Relaxed surfaces of BaPt2B2 (I4/mmm)

Miller indices refer to the conventional cell with roughly a = 4.0 Å, c = 11.5 Å. A slab's termination, or an adsorbate's site, needn't be the most stable one. Unless it was free, the lattice is the bulk crystal's, which may come from another functional.

A (001) slab (12 B, 6 Ba and 12 Pt atoms), relaxed in LDA:
30
Lattice="5.337 0 0 0 5.337 0 0 0 33.4966" pbc="T T F"
Ba 0 0 8.126
B 2.669 0 9.804
B 0 2.669 9.807
Pt 1.339 1.338 10.867
Pt 3.999 1.338 10.867
Pt 1.339 3.999 10.867
Pt 3.999 3.999 10.867
B 0 0 11.947
B 2.669 2.669 11.934
Ba 2.669 0 13.795
Ba 0 2.669 13.795
B 0 0 15.685
B 2.669 2.669 15.675
Pt 1.335 1.334 16.748
Pt 4.002 1.334 16.748
Pt 1.335 4.003 16.748
Pt 4.002 4.003 16.748
B 2.669 0 17.821
B 0 2.669 17.812
Ba 0 0 19.702
Ba 2.669 2.669 19.702
B 0 2.669 21.549
B 2.669 0 21.562
Pt 1.339 1.33 22.629
Pt 3.999 1.33 22.629
Pt 1.339 4.007 22.629
Pt 3.999 4.007 22.629
B 0 0 23.689
B 2.669 2.669 23.692
Ba 0 2.669 25.37

A (001) slab (6 B, 3 Ba and 6 Pt atoms), relaxed in LDA with the first 5 atoms held:
15
Lattice="3.7738 0 0 0 3.7738 0 0 0 31.6211" pbc="T T F"
B 1.887 1.887 13.799
Pt 1.887 0 14.873
Pt 0 1.887 14.873
B 0 0 15.947
Ba 1.887 1.887 17.822
B 0 0 8.106
Pt 1.887 0 9.017
Pt 0 1.887 9.017
B 1.887 1.887 10.068
Ba 0 0 11.939
B 0 0 19.737
Pt 1.887 0 20.778
Pt 0 1.887 20.778
B 1.887 1.887 21.946
Ba 0 0 23.562

A (103) slab (12 B, 6 Ba and 12 Pt atoms), relaxed in LDA:
30
Lattice="3.7738 0 0 -1.8869 8.1756 0 0 0 30.7759" pbc="T T F"
Pt 1.887 2.411 8.231
B 0 2.98 8.174
Ba 1.887 5.708 8.581
B 1.887 0.319 8.665
Pt 0 0.87 9.281
Pt 0 7.742 10.678
B 0 5.625 11.177
B 0 0.317 11.382
Ba 1.887 2.935 11.372
Pt 1.887 6.365 11.965
Pt 0 5.062 13.323
Ba 1.887 0.33 14.023
B 0 3.005 13.962
B 1.887 5.838 14.051
Pt 1.887 3.78 14.719
Pt 0 2.455 16.057
B 0 0.398 16.725
B 1.887 3.231 16.814
Ba 0 5.906 16.753
Pt 1.887 1.174 17.453
Pt 1.887 8.047 18.811
Ba 0 3.301 19.404
B 1.887 5.919 19.394
B 1.887 0.611 19.598
Pt 0 6.67 20.098
Pt 1.887 5.366 21.495
B 0 5.917 22.111
Ba 0 0.528 22.195
Pt 0 3.825 22.545
B 1.887 3.256 22.602

A (105) slab (24 B, 12 Ba and 24 Pt atoms), relaxed in LDA:
60
Lattice="7.5477 0 0 -1.8869 11.1269 0 0 0 27.8041" pbc="T T F"
Ba 0.002 0.249 8.09
B 3.776 5.511 8.619
B 1.877 2.868 8.729
B 5.673 2.86 8.725
Pt 5.648 4.942 8.722
Pt 1.903 4.951 8.733
B 0.001 5.487 8.845
Pt 3.775 3.144 9.383
Pt 0.001 3.231 9.439
Ba 1.887 8.063 9.87
Ba 5.65 7.903 10.032
Pt 1.884 1.563 10.429
Pt 5.665 1.561 10.427
B -0.036 10.491 10.467
B 3.81 10.492 10.47
B 3.775 2.099 11.247
B 0.001 2.126 11.317
Pt 1.887 11.063 11.359
Pt 5.662 11.091 11.432
Ba 1.902 4.698 11.95
Ba 5.647 4.669 11.968
Pt 0.001 9.489 12.399
Pt 3.773 9.495 12.407
B -0.002 7.317 12.453
B 3.774 7.315 12.463
B 5.662 10.048 13.334
B 1.885 10.057 13.294
Pt 1.886 7.886 13.402
Pt 5.662 7.901 13.428
Ba 1.888 1.53 13.899
Ba 5.659 1.525 13.905
Pt -0.001 6.28 14.376
Pt 3.775 6.295 14.402
B -0.002 4.134 14.47
B 3.775 4.124 14.51
B 1.887 6.866 15.341
Pt 1.888 4.687 15.397
Pt 5.659 4.693 15.405
B 5.662 6.864 15.351
Ba 0.013 9.513 15.836
Ba 3.759 9.484 15.854
Pt -0.001 3.09 16.372
Pt 3.774 3.119 16.445
B -0.001 0.929 16.487
B 3.773 0.956 16.557
B 1.851 3.69 17.334
B 5.697 3.69 17.337
Pt 1.883 1.493 17.377
Pt 5.663 1.492 17.375
Ba 0.011 6.279 17.772
Ba 3.774 6.119 17.934
Pt 1.886 11.037 18.421
Pt 5.659 10.95 18.365
B 5.66 8.694 18.959
B 1.875 0.194 19.079
B 5.671 0.187 19.076
Pt 0.013 9.24 19.082
Pt 3.757 9.23 19.071
B 1.884 8.67 19.185
Ba -0.002 2.806 19.714
